Relaxed point defects in BiIn2Se4I (Pnma)

Each is one defect in a periodic cell, named by the atoms that it adds and removes. Nearby atoms may have rearranged, and its site needn't be the most stable one. Unless it was free, the lattice is the bulk crystal's, which may come from another functional.

One interstitial Mg atom (Bi12I12In24MgSe48, charge +2), relaxed in r2SCAN+rVV10:
97
Lattice="0 -12.305 0 -13.7061 0 0 0 0 -16.8201" pbc="T T T"
In -3.528 -3.077 -16.802
Se -8.467 -11.3 -16.518
Se -8.463 -7.16 -16.515
Se -8.549 -3.077 -16.476
Se -1.525 -5.128 -16.154
Se -1.529 -1.022 -16.155
Se -1.423 -9.229 -16.088
Bi -13.301 -11.195 -14.97
Bi -13.305 -7.261 -14.97
Bi -13.334 -3.075 -15.002
In -5.486 -9.228 -14.542
In -5.415 -5.106 -14.542
Se -11.327 -5.05 -14.464
Se -11.328 -1.096 -14.46
In -5.42 -1.049 -14.549
Se -11.35 -9.226 -14.434
Se -3.899 -11.276 -14.13
Se -3.893 -7.185 -14.129
Se -3.877 -3.076 -14.027
Mg -9.654 -3.074 -13.816
I -7.763 -0.965 -13.053
I -7.752 -9.22 -13.042
I -7.76 -5.181 -13.048
I -0.851 -9.231 -12.172
I -0.846 -5.124 -12.156
I -0.846 -1.024 -12.155
Se -10.67 -3.075 -11.259
Se -10.663 -11.272 -11.185
Se -10.661 -7.186 -11.189
Se -4.428 -9.228 -10.8
Se -4.438 -5.142 -10.807
Se -4.44 -1.009 -10.808
In -12.228 -9.228 -10.713
In -12.219 -5.147 -10.742
In -12.222 -1.005 -10.736
Bi -6.301 -11.259 -10.226
Bi -6.301 -7.199 -10.226
Bi -6.286 -3.077 -10.226
Se -8.317 -9.228 -9.046
Se -8.321 -5.098 -9.039
Se -8.321 -1.056 -9.04
Se -1.545 -11.287 -8.699
Se -1.544 -7.171 -8.698
Se -1.557 -3.074 -8.704
In -10.362 -11.281 -8.421
In -3.29 -9.23 -8.371
In -10.36 -7.173 -8.425
In -3.308 -5.126 -8.373
In -10.282 -3.074 -8.364
In -3.311 -1.028 -8.373
Se -12.125 -9.227 -8.103
Se -12.094 -5.083 -8.136
Se -12.095 -1.066 -8.131
Se -5.364 -11.279 -7.699
Se -5.36 -7.181 -7.701
Se -5.352 -3.076 -7.701
Bi -7.382 -9.229 -6.491
Bi -7.361 -5.137 -6.482
Bi -7.36 -1.017 -6.484
In -1.465 -11.281 -6.087
In -1.459 -7.177 -6.087
In -1.459 -3.074 -6.093
Se -9.263 -11.289 -5.983
Se -9.264 -7.172 -5.983
Se -9.223 -3.079 -5.919
Se -3.016 -9.227 -5.624
Se -3.01 -5.127 -5.617
Se -3.015 -1.024 -5.615
I -12.863 -11.267 -4.617
I -12.861 -7.177 -4.612
I -12.852 -3.074 -4.638
I -5.993 -11.291 -3.732
I -5.996 -7.172 -3.729
I -5.986 -3.081 -3.68
Se -9.901 -9.23 -2.759
Se -9.889 -5.136 -2.794
Se -9.887 -1.017 -2.792
Se -2.452 -11.247 -2.368
Se -2.451 -7.211 -2.366
In -8.362 -3.078 -2.356
Se -2.452 -3.079 -2.414
In -8.322 -11.268 -2.312
In -8.325 -7.191 -2.311
Bi -0.542 -9.229 -1.887
Bi -0.566 -5.117 -1.894
Bi -0.568 -1.035 -1.895
Se -12.279 -11.29 -0.673
Se -12.28 -7.164 -0.672
Se -12.309 -3.076 -0.712
Se -5.395 -9.231 -0.336
Se -5.385 -5.067 -0.324
Se -5.384 -1.089 -0.329
In -3.706 -11.321 -0.053
In -3.708 -7.139 -0.053
In -10.28 -5.177 -0.096
In -10.283 -0.981 -0.094
In -10.196 -9.229 -0.023

One interstitial Mg atom (Bi12I12In24MgSe48), relaxed in r2SCAN+rVV10:
97
Lattice="0 -12.305 0 -13.7061 0 0 0 0 -16.8201" pbc="T T T"
In -3.443 -7.178 -16.766
In -3.498 -3.029 -16.813
Se -8.434 -11.313 -16.55
Se -8.448 -3.061 -16.57
Se -8.377 -7.17 -16.485
Se -1.389 -9.225 -16.17
Se -1.384 -5.147 -16.168
Se -1.386 -1.027 -16.18
In -6.546 -1.059 -15.796
Bi -13.157 -11.286 -14.921
Bi -13.168 -7.187 -14.885
Bi -13.158 -3.077 -14.916
In -5.264 -9.255 -14.472
In -5.239 -5.105 -14.454
Se -11.258 -9.247 -14.363
Se -11.258 -5.116 -14.377
Se -11.255 -1.028 -14.397
Se -3.714 -11.297 -14.124
Se -3.684 -3.067 -14.11
Se -3.729 -7.189 -14.011
Mg -5.024 -1.039 -13.312
I -7.631 -9.239 -13.09
I -7.619 -5.094 -13.091
I -7.746 -1.02 -12.59
I -0.844 -9.24 -12.139
I -0.842 -5.123 -12.139
I -0.827 -1.024 -12.138
Se -10.667 -11.267 -11.142
Se -10.668 -7.169 -11.134
Se -10.672 -3.088 -11.132
Se -4.443 -9.246 -10.77
Se -4.442 -5.096 -10.769
In -12.231 -9.224 -10.704
In -12.242 -5.125 -10.683
In -12.212 -1.021 -10.692
Se -4.472 -1.019 -10.724
Bi -6.298 -7.171 -10.268
Bi -6.39 -11.258 -10.191
Bi -6.392 -3.087 -10.187
Se -8.314 -9.219 -9.049
Se -8.315 -5.127 -9.049
Se -8.304 -1.02 -8.986
Se -1.575 -11.306 -8.663
Se -1.558 -7.18 -8.697
Se -1.571 -3.054 -8.659
In -10.38 -11.263 -8.392
In -3.316 -9.235 -8.355
In -10.408 -7.176 -8.39
In -3.313 -5.126 -8.354
In -10.384 -3.075 -8.385
In -3.329 -1.029 -8.244
Se -12.155 -9.227 -8.083
Se -12.149 -5.122 -8.068
Se -12.133 -1.018 -8.079
Se -5.357 -11.301 -7.654
Se -5.363 -7.175 -7.71
Se -5.355 -3.048 -7.653
Bi -7.359 -9.225 -6.496
Bi -7.357 -5.131 -6.497
Bi -7.363 -1.022 -6.451
In -1.425 -7.182 -6.089
Se -9.251 -11.255 -5.976
In -1.433 -11.274 -6.044
Se -9.246 -7.177 -5.988
Se -9.247 -3.096 -5.973
In -1.429 -3.085 -6.041
Se -2.99 -9.22 -5.612
Se -2.987 -5.138 -5.612
Se -2.963 -1.027 -5.518
I -12.776 -11.266 -4.681
I -12.794 -7.182 -4.678
I -12.775 -3.088 -4.673
I -6.011 -11.19 -3.805
I -6.021 -3.176 -3.792
I -5.95 -7.18 -3.729
Se -9.846 -9.2 -2.76
Se -9.867 -5.176 -2.773
Se -9.866 -1.022 -2.823
In -8.326 -11.27 -2.357
Se -2.294 -11.218 -2.422
Se -2.358 -7.181 -2.408
Se -2.291 -3.152 -2.417
In -8.354 -3.099 -2.377
In -8.253 -7.181 -2.27
Bi -0.463 -9.212 -1.913
Bi -0.457 -5.155 -1.911
Bi -0.476 -1.028 -1.914
Se -4.848 -1.036 -1.108
Se -12.19 -11.273 -0.66
Se -12.193 -3.089 -0.658
Se -12.162 -7.192 -0.607
Se -5.22 -9.222 -0.278
Se -5.214 -5.132 -0.262
In -10.304 -1.029 -0.076
In -3.511 -11.332 -0.001
In -10.217 -9.158 -0.004
In -10.239 -5.212 -0.022

One interstitial Mg atom (Bi12I12In24MgSe48, charge +1, atomic moments summing to 0.6 μB), loosely relaxed in r2SCAN+rVV10:
97
Lattice="0 -12.305 0 -13.7061 0 0 0 0 -16.8201" pbc="T T T"
In -3.468 -11.29 -16.774
In -3.467 -7.183 -16.757
In -3.461 -3.087 -16.771
Se -8.447 -11.318 -16.568
Se -8.443 -3.03 -16.571
Se -8.395 -7.174 -16.483
Se -1.391 -9.222 -16.178
Se -1.391 -5.144 -16.174
Se -1.382 -1.027 -16.172
In -6.753 -1.02 -15.812
Bi -13.16 -11.284 -14.911
Bi -13.17 -7.185 -14.877
Bi -13.157 -3.075 -14.91
Se -11.255 -9.237 -14.383
In -5.285 -9.243 -14.449
Se -11.253 -5.121 -14.39
In -5.282 -5.123 -14.443
Se -11.247 -1.024 -14.42
Se -3.684 -11.251 -14.101
Se -3.679 -3.118 -14.096
Se -3.741 -7.185 -14.008
Mg -4.799 -1.032 -13.233
I -7.649 -9.246 -13.072
I -7.648 -5.114 -13.067
I -7.596 -1.032 -12.859
I -0.816 -1.028 -12.156
I -0.831 -9.241 -12.147
I -0.827 -5.126 -12.146
Se -10.661 -11.278 -11.147
Se -10.653 -7.178 -11.126
Se -10.658 -3.076 -11.149
Se -4.434 -9.243 -10.776
Se -4.433 -5.107 -10.766
In -12.223 -9.23 -10.699
In -12.219 -5.124 -10.698
In -12.213 -1.026 -10.687
Se -4.473 -1.021 -10.685
Bi -6.302 -7.176 -10.258
Bi -6.374 -11.225 -10.186
Bi -6.378 -3.124 -10.188
Se -8.307 -9.224 -9.045
Se -8.304 -5.128 -9.047
Se -8.321 -1.022 -9.03
Se -1.572 -11.301 -8.663
Se -1.545 -7.182 -8.702
Se -1.566 -3.054 -8.668
In -10.379 -11.277 -8.396
In -3.307 -9.227 -8.357
In -10.416 -7.175 -8.38
In -3.299 -5.131 -8.351
In -10.376 -3.069 -8.397
In -3.313 -1.03 -8.228
Se -12.149 -9.236 -8.083
Se -12.145 -5.114 -8.082
Se -12.136 -1.025 -8.076
Se -5.355 -11.296 -7.663
Se -5.358 -7.174 -7.706
Se -5.352 -3.058 -7.668
Bi -7.356 -9.219 -6.493
Bi -7.356 -5.135 -6.493
Bi -7.37 -1.026 -6.487
In -1.421 -7.178 -6.093
In -1.418 -3.09 -6.054
Se -9.244 -11.262 -5.981
In -1.42 -11.27 -6.049
Se -9.248 -7.177 -5.981
Se -9.244 -3.095 -5.98
Se -2.983 -9.221 -5.613
Se -2.983 -5.135 -5.607
Se -2.949 -1.028 -5.518
I -12.782 -11.273 -4.652
I -12.802 -7.179 -4.661
I -12.785 -3.085 -4.65
I -5.989 -11.221 -3.797
I -5.992 -3.134 -3.795
I -5.939 -7.183 -3.732
Se -9.832 -9.2 -2.758
Se -9.838 -5.156 -2.752
Se -9.864 -1.023 -2.839
In -8.316 -11.276 -2.387
Se -2.335 -11.243 -2.405
Se -2.398 -7.182 -2.405
In -8.322 -3.078 -2.39
Se -2.335 -3.124 -2.404
In -8.23 -7.179 -2.267
Bi -0.505 -9.213 -1.936
Bi -0.503 -5.152 -1.932
Bi -0.488 -1.028 -1.916
Se -4.92 -1.043 -0.875
Se -12.206 -11.257 -0.664
Se -12.204 -3.104 -0.662
Se -12.205 -7.183 -0.63
Se -5.233 -9.238 -0.256
Se -5.233 -5.13 -0.251
In -10.364 -1.026 -0.121
In -10.275 -9.117 -0.036
In -10.273 -5.24 -0.036

One interstitial O atom (Bi12I12In24OSe48, charge -2), loosely relaxed in r2SCAN+rVV10:
97
Lattice="0 -12.305 0 -13.7061 0 0 0 0 -16.8201" pbc="T T T"
In -3.47 -11.324 -16.795
In -3.468 -7.161 -16.798
In -3.502 -3.092 -16.786
Se -8.522 -11.357 -16.524
Se -8.529 -7.137 -16.531
Se -8.521 -3.096 -16.54
Se -1.475 -9.246 -16.176
Se -1.512 -5.181 -16.157
Se -1.516 -1.005 -16.153
Bi -13.236 -11.327 -14.9
Bi -13.237 -7.165 -14.897
In -5.398 -9.239 -14.579
In -5.339 -5.144 -14.512
In -5.344 -1.033 -14.512
Se -11.341 -9.243 -14.421
Se -11.321 -5.159 -14.358
Se -11.321 -1.016 -14.353
Bi -13.232 -3.093 -14.173
Se -3.846 -11.261 -14.031
Se -3.841 -7.218 -14.03
Se -3.797 -3.085 -14.033
I -7.697 -9.223 -13.12
I -7.663 -5.124 -13.099
I -7.667 -1.022 -13.095
I -0.932 -5.447 -12.201
I -0.939 -0.712 -12.194
I -0.807 -9.233 -12.143
O -12.598 -3.076 -12.084
Se -10.573 -11.305 -11.306
Se -10.574 -7.127 -11.304
In -11.951 -4.848 -11.099
In -11.953 -1.286 -11.118
In -12.092 -9.217 -10.886
Se -9.894 -3.06 -10.852
Se -4.324 -9.204 -10.817
Se -4.432 -5.062 -10.798
Se -4.427 -1.054 -10.797
Bi -6.255 -11.244 -10.294
Bi -6.26 -7.17 -10.293
Bi -6.389 -3.054 -10.251
Se -8.274 -9.212 -9.159
Se -8.174 -5.258 -9.07
Se -8.167 -0.855 -9.073
Se -1.532 -11.263 -8.69
Se -1.537 -7.159 -8.682
Se -1.565 -3.069 -8.728
In -10.367 -11.32 -8.573
In -10.365 -7.102 -8.569
In -3.29 -9.213 -8.38
Se -12.198 -5.113 -8.399
In -3.316 -5.121 -8.39
Se -12.203 -1.002 -8.406
In -3.306 -1.006 -8.394
Se -12.071 -9.212 -8.26
In -10.539 -3.052 -8.316
Se -5.321 -11.23 -7.726
Se -5.326 -7.196 -7.725
Se -5.392 -3.063 -7.704
Bi -7.431 -9.209 -6.593
Bi -7.321 -5.169 -6.533
Bi -7.321 -0.953 -6.532
Se -9.302 -11.266 -6.091
In -1.468 -11.269 -6.082
Se -9.308 -7.158 -6.087
In -1.465 -7.155 -6.076
Se -9.212 -3.062 -6.077
In -1.476 -3.063 -6.12
Se -3.002 -9.211 -5.605
Se -3.029 -5.106 -5.626
Se -3.028 -1.017 -5.631
I -12.816 -11.287 -4.719
I -12.807 -7.158 -4.719
I -12.838 -3.072 -4.735
I -6.041 -11.28 -3.715
I -6.047 -7.201 -3.718
I -6.033 -3.084 -3.707
Se -9.939 -5.134 -2.861
Se -9.912 -9.247 -2.78
Se -9.926 -1.05 -2.849
Se -2.393 -11.305 -2.439
Se -2.391 -7.184 -2.44
Se -2.408 -3.095 -2.405
In -8.386 -11.322 -2.304
In -8.399 -7.167 -2.314
In -8.395 -3.1 -2.325
Bi -0.551 -9.247 -1.918
Bi -0.49 -5.109 -1.846
Bi -0.495 -1.078 -1.842
Se -12.263 -11.311 -0.666
Se -12.264 -7.178 -0.663
Se -12.34 -3.09 -0.521
Se -5.239 -9.243 -0.353
Se -5.282 -5.14 -0.304
Se -5.283 -1.048 -0.303
In -10.378 -5.075 -0.087
In -10.37 -1.113 -0.082
In -10.218 -9.249 -0.016

One interstitial O atom (Bi12I12In24OSe48), loosely relaxed in r2SCAN+rVV10:
97
Lattice="0 -12.305 0 -13.7061 0 0 0 0 -16.8201" pbc="T T T"
In -3.469 -11.239 -16.754
In -10.185 -9.201 -16.784
In -3.547 -7.246 -16.799
In -3.489 -3.142 -16.79
Se -7.659 -2.664 -16.589
Se -8.536 -11.329 -16.453
Se -8.473 -7.087 -16.43
O -9.462 -3.107 -16.329
Se -1.5 -9.221 -16.166
Se -1.507 -5.16 -16.163
Se -1.503 -1.019 -16.153
Bi -13.216 -11.289 -14.926
Bi -13.217 -7.176 -14.91
Bi -13.278 -3.086 -14.902
In -5.454 -5.152 -14.567
In -5.423 -9.251 -14.49
In -5.349 -1.045 -14.498
Se -11.341 -9.225 -14.382
Se -11.376 -5.122 -14.376
Se -11.375 -1.04 -14.382
Se -3.828 -11.277 -14.02
Se -3.888 -7.193 -14.036
Se -3.859 -3.135 -14.042
I -7.747 -9.24 -13.059
I -7.755 -5.098 -13.095
I -7.699 -1.025 -13.083
I -0.885 -9.227 -12.152
I -0.9 -5.142 -12.132
I -0.895 -1.024 -12.138
Se -10.709 -11.28 -11.18
Se -10.709 -7.182 -11.174
Se -10.712 -3.08 -11.182
Se -4.472 -9.231 -10.816
Se -4.466 -5.13 -10.812
Se -4.464 -1.027 -10.818
In -12.268 -9.231 -10.716
In -12.267 -5.132 -10.717
In -12.265 -1.025 -10.718
Bi -6.354 -11.285 -10.284
Bi -6.354 -7.18 -10.289
Bi -6.355 -3.078 -10.306
Se -8.348 -9.233 -9.067
Se -8.352 -5.13 -9.092
Se -8.353 -1.024 -9.096
Se -1.59 -11.281 -8.727
Se -1.589 -7.183 -8.715
Se -1.589 -3.077 -8.718
In -10.404 -11.283 -8.427
In -3.356 -9.231 -8.39
In -10.405 -7.176 -8.419
In -3.35 -5.131 -8.388
In -10.4 -3.075 -8.434
In -3.354 -1.029 -8.388
Se -12.164 -9.231 -8.104
Se -12.165 -5.126 -8.103
Se -12.169 -1.029 -8.104
Se -5.41 -3.077 -7.756
Se -5.404 -11.286 -7.732
Se -5.408 -7.183 -7.736
Bi -7.405 -9.232 -6.514
Bi -7.399 -5.124 -6.54
Bi -7.401 -1.03 -6.542
In -1.459 -11.279 -6.122
In -1.468 -7.185 -6.103
In -1.472 -3.08 -6.107
Se -9.292 -11.288 -5.998
Se -9.284 -7.174 -5.992
Se -9.285 -3.08 -6.006
Se -3.025 -9.237 -5.642
Se -3.024 -5.136 -5.639
Se -3.014 -1.018 -5.638
I -12.849 -7.188 -4.657
I -12.859 -3.086 -4.661
I -12.857 -11.289 -4.649
I -5.879 -3.074 -3.916
I -6.06 -11.291 -3.699
I -6.018 -7.192 -3.735
Se -9.862 -9.185 -2.707
Se -9.725 -4.992 -2.658
Se -9.852 -1.103 -2.717
Se -2.451 -11.265 -2.404
Se -2.438 -7.216 -2.427
Se -2.431 -3.099 -2.423
In -8.061 -2.992 -2.295
In -8.379 -11.295 -2.239
In -8.292 -7.141 -2.216
Bi -0.541 -9.236 -1.907
Bi -0.569 -5.152 -1.908
Bi -0.57 -1.024 -1.898
Se -12.279 -11.297 -0.666
Se -12.372 -3.088 -0.659
Se -12.253 -7.166 -0.65
Se -5.337 -9.291 -0.286
Se -5.252 -5.201 -0.349
Se -5.194 -1.065 -0.306
In -10.307 -5.074 0.001
In -10.333 -1.1 -0.017

One interstitial O atom (Bi12I12In24OSe48, charge +2), loosely relaxed in r2SCAN+rVV10:
97
Lattice="0 -12.305 0 -13.7061 0 0 0 0 -16.8201" pbc="T T T"
In -10.178 -9.326 -16.801
In -3.456 -11.166 -16.748
In -3.247 -7.421 -16.66
In -3.431 -2.894 -16.72
Se -8.498 -11.5 -16.518
Se -8.506 -7.207 -16.456
O -9.215 -3.236 -16.519
Se -1.635 -5.154 -16.173
Se -1.39 -9.282 -16.131
Se -1.471 -0.991 -16.11
Bi -13.156 -7.177 -14.878
Bi -13.111 -11.335 -14.823
Bi -13.249 -3.106 -14.834
In -5.491 -9.192 -14.507
In -5.601 -5.023 -14.484
In -5.394 -0.904 -14.482
Se -11.289 -9.233 -14.38
Se -11.31 -5.119 -14.396
Se -11.294 -1.135 -14.378
Se -4.014 -7.051 -14.093
Se -3.934 -3.055 -14.068
Se -3.836 -11.17 -14.021
I -7.785 -9.238 -13.062
I -7.751 -1.028 -13.124
I -7.871 -5.095 -13.014
I -0.866 -9.237 -12.166
I -0.866 -5.152 -12.153
I -0.872 -1.036 -12.156
Se -10.755 -11.287 -11.12
Se -10.74 -7.179 -11.11
Se -10.753 -3.078 -11.133
Se -4.482 -9.215 -10.843
Se -4.484 -5.134 -10.846
Se -4.478 -1.019 -10.849
In -12.298 -9.227 -10.629
In -12.292 -5.127 -10.619
In -12.299 -1.035 -10.614
Bi -6.35 -11.271 -10.29
Bi -6.36 -7.179 -10.279
Bi -6.358 -3.076 -10.294
Se -8.357 -1.046 -9.054
Se -8.35 -9.236 -9.039
Se -8.354 -5.104 -9.042
Se -1.553 -11.284 -8.759
Se -1.557 -7.172 -8.762
Se -1.564 -3.086 -8.757
In -10.392 -11.28 -8.368
In -3.308 -9.23 -8.432
In -10.396 -7.177 -8.362
In -3.339 -5.13 -8.422
In -10.347 -3.075 -8.385
In -3.324 -1.03 -8.431
Se -12.155 -9.232 -8.02
Se -12.132 -5.101 -8.008
Se -12.132 -1.049 -8.008
Se -5.363 -11.28 -7.76
Se -5.368 -7.178 -7.75
Se -5.367 -3.082 -7.768
Bi -7.367 -9.237 -6.508
Bi -7.322 -5.153 -6.531
Bi -7.318 -1.008 -6.543
In -1.434 -11.282 -6.151
In -1.436 -7.18 -6.156
In -1.445 -3.079 -6.151
Se -9.233 -11.295 -5.956
Se -9.235 -7.181 -5.955
Se -9.174 -3.08 -5.9
Se -2.991 -9.232 -5.681
Se -2.987 -5.137 -5.66
Se -2.99 -1.02 -5.674
I -12.861 -11.281 -4.616
I -12.87 -7.185 -4.609
I -12.89 -3.082 -4.596
I -5.813 -3.099 -3.891
I -6.022 -11.33 -3.687
I -5.991 -7.193 -3.684
In -8.328 -3.065 -2.901
Se -9.977 -1.082 -2.754
Se -9.901 -9.258 -2.7
Se -9.846 -5.145 -2.707
Se -2.434 -11.257 -2.394
Se -2.478 -7.223 -2.381
Se -2.495 -3.087 -2.362
In -8.376 -11.345 -2.312
In -8.299 -7.229 -2.246
Bi -0.504 -9.26 -1.954
Bi -0.612 -5.174 -1.906
Bi -0.577 -1.033 -1.89
Se -12.295 -7.149 -0.655
Se -12.284 -11.319 -0.625
Se -12.355 -3.12 -0.615
Se -5.282 -9.151 -0.297
Se -6.027 -4.708 -0.26
Se -5.201 -0.89 -0.296
Se -7.505 -2.808 -0.154
In -10.384 -1.19 -0.064
In -10.308 -5.165 -0.042

One interstitial O atom (Bi12I12In24OSe48, charge -1, atomic moments summing to 0.7 μB), loosely relaxed in r2SCAN+rVV10:
97
Lattice="0 -12.305 0 -13.7061 0 0 0 0 -16.8201" pbc="T T T"
In -3.458 -11.321 -16.798
In -3.457 -7.14 -16.793
In -3.487 -3.077 -16.782
Se -8.465 -7.128 -16.555
Se -8.449 -3.08 -16.555
Se -8.46 -11.335 -16.55
Se -1.444 -9.228 -16.153
Se -1.48 -5.153 -16.123
Se -1.48 -1.002 -16.12
Bi -13.203 -11.298 -14.925
Bi -13.201 -7.162 -14.921
In -5.405 -9.229 -14.575
In -5.34 -5.127 -14.536
In -5.347 -1.028 -14.534
Se -11.301 -9.228 -14.435
Se -11.233 -0.972 -14.351
Se -11.233 -5.178 -14.348
Bi -13.046 -3.077 -14.27
Se -3.848 -11.255 -14.047
Se -3.843 -7.207 -14.041
Se -3.799 -3.076 -14.036
I -7.711 -9.235 -13.12
I -7.657 -5.129 -13.116
I -7.663 -1.027 -13.106
I -0.839 -9.228 -12.165
I -0.954 -5.343 -12.162
I -0.958 -0.811 -12.158
O -12.376 -3.073 -12.052
Se -10.602 -11.331 -11.288
Se -10.614 -7.141 -11.286
In -12.096 -4.943 -11.032
In -12.093 -1.211 -11.04
In -12.138 -9.239 -10.878
Se -9.967 -3.119 -10.879
Se -4.379 -9.224 -10.804
Se -4.419 -5.105 -10.811
Se -4.417 -1.033 -10.807
Bi -6.304 -11.273 -10.308
Bi -6.295 -7.18 -10.321
Bi -6.312 -3.067 -10.293
Se -8.298 -9.224 -9.176
Se -8.234 -5.205 -9.119
Se -8.223 -0.942 -9.11
Se -1.57 -11.264 -8.669
Se -1.571 -7.18 -8.669
Se -1.581 -3.071 -8.708
In -10.381 -11.32 -8.558
In -10.402 -7.137 -8.557
In -3.326 -9.221 -8.369
Se -12.245 -5.14 -8.353
In -3.324 -5.128 -8.387
Se -12.231 -1.015 -8.364
In -3.322 -1.014 -8.385
Se -12.104 -9.236 -8.253
In -10.609 -3.081 -8.277
Se -5.382 -11.26 -7.735
Se -5.387 -7.188 -7.742
Se -5.4 -3.076 -7.728
Bi -7.437 -9.223 -6.607
Bi -7.364 -5.158 -6.565
Bi -7.355 -0.98 -6.561
Se -9.318 -11.29 -6.099
In -1.509 -11.269 -6.057
Se -9.324 -7.165 -6.105
In -1.51 -7.175 -6.058
Se -9.257 -3.071 -6.062
In -1.506 -3.07 -6.093
Se -3.064 -9.222 -5.596
Se -3.064 -5.116 -5.627
Se -3.063 -1.023 -5.626
I -12.834 -11.275 -4.733
I -12.842 -7.159 -4.721
I -12.852 -3.073 -4.729
I -6.031 -7.191 -3.751
I -6.024 -11.272 -3.745
I -6.016 -3.082 -3.732
Se -9.901 -9.232 -2.796
Se -9.914 -5.123 -2.847
Se -9.909 -1.033 -2.847
Se -2.373 -11.286 -2.434
Se -2.375 -7.173 -2.428
Se -2.375 -3.077 -2.386
In -8.364 -11.298 -2.334
In -8.37 -7.164 -2.338
In -8.368 -3.08 -2.342
Bi -0.524 -9.23 -1.898
Bi -0.48 -5.109 -1.819
Bi -0.482 -1.045 -1.816
Se -12.222 -11.294 -0.662
Se -12.224 -7.163 -0.659
Se -12.294 -3.076 -0.472
Se -5.211 -9.232 -0.345
Se -5.262 -5.12 -0.323
Se -5.265 -1.036 -0.32
In -10.303 -5.062 -0.075
In -10.301 -1.097 -0.076
In -10.156 -9.234 -0.023

One interstitial O atom (Bi12I12In24OSe48, charge +1, atomic moments summing to 0.7 μB), loosely relaxed in r2SCAN+rVV10:
97
Lattice="0 -12.305 0 -13.7061 0 0 0 0 -16.8201" pbc="T T T"
In -3.516 -11.213 -16.753
In -10.185 -9.228 -16.794
In -3.516 -7.244 -16.747
In -3.485 -3.085 -16.742
Se -7.585 -3.036 -16.731
Se -8.513 -11.392 -16.47
Se -8.512 -7.07 -16.469
O -9.373 -3.077 -16.436
Se -1.495 -9.223 -16.159
Se -1.529 -5.155 -16.151
Se -1.53 -1.003 -16.151
Bi -13.213 -11.289 -14.917
Bi -13.211 -7.168 -14.916
Bi -13.279 -3.077 -14.88
In -5.444 -9.233 -14.469
Se -11.336 -9.228 -14.403
Se -11.357 -5.1 -14.393
In -5.357 -5.139 -14.414
Se -11.362 -1.051 -14.39
In -5.358 -1.02 -14.431
Se -3.834 -11.252 -14.023
Se -3.838 -7.214 -14.007
Se -3.807 -3.078 -13.998
I -7.768 -9.229 -13.058
I -7.751 -5.101 -13.107
I -7.745 -1.047 -13.11
I -0.87 -9.233 -12.164
I -0.875 -5.132 -12.148
I -0.875 -1.023 -12.145
Se -10.728 -3.077 -11.157
Se -10.72 -11.278 -11.145
Se -10.72 -7.182 -11.145
Se -4.475 -9.229 -10.837
Se -4.477 -5.134 -10.836
Se -4.477 -1.018 -10.839
In -12.278 -9.229 -10.677
In -12.274 -5.129 -10.67
In -12.273 -1.023 -10.669
Bi -6.356 -11.276 -10.284
Bi -6.358 -7.185 -10.285
Bi -6.362 -3.077 -10.307
Se -8.347 -9.23 -9.053
Se -8.349 -5.125 -9.082
Se -8.349 -1.028 -9.08
Se -1.573 -11.284 -8.752
Se -1.574 -7.179 -8.751
Se -1.572 -3.079 -8.74
In -10.399 -11.279 -8.393
In -3.337 -9.233 -8.418
In -10.397 -7.179 -8.394
In -3.341 -5.129 -8.413
In -10.376 -3.076 -8.408
In -3.339 -1.031 -8.417
Se -12.162 -9.229 -8.067
Se -12.149 -5.12 -8.06
Se -12.15 -1.034 -8.058
Se -5.387 -3.077 -7.773
Se -5.382 -11.282 -7.746
Se -5.38 -7.179 -7.747
Bi -7.38 -9.229 -6.513
Bi -7.368 -5.133 -6.547
Bi -7.367 -1.025 -6.545
In -1.445 -11.281 -6.146
In -1.44 -7.182 -6.146
In -1.454 -3.08 -6.133
Se -9.259 -11.288 -5.979
Se -9.261 -7.175 -5.975
Se -9.242 -3.08 -5.979
Se -3.001 -9.228 -5.67
Se -3 -5.139 -5.663
Se -3.001 -1.02 -5.666
I -12.864 -11.271 -4.633
I -12.857 -7.174 -4.634
I -12.866 -3.064 -4.637
I -5.834 -3.081 -3.922
I -6.022 -11.304 -3.701
I -6.029 -7.17 -3.704
Se -9.883 -9.227 -2.699
Se -9.819 -5.037 -2.71
Se -9.831 -1.099 -2.72
In -8.139 -3.062 -2.513
Se -2.493 -11.269 -2.398
Se -2.496 -7.192 -2.4
Se -2.47 -3.082 -2.389
In -8.332 -11.293 -2.254
In -8.334 -7.16 -2.253
Bi -0.59 -9.229 -1.923
Bi -0.607 -5.149 -1.911
Bi -0.606 -1.013 -1.907
Se -12.298 -11.29 -0.675
Se -12.296 -7.169 -0.676
Se -12.376 -3.078 -0.652
Se -5.357 -9.229 -0.267
Se -5.303 -5.12 -0.232
Se -5.279 -1.039 -0.246
In -10.396 -5.088 -0.049
In -10.395 -1.071 -0.048
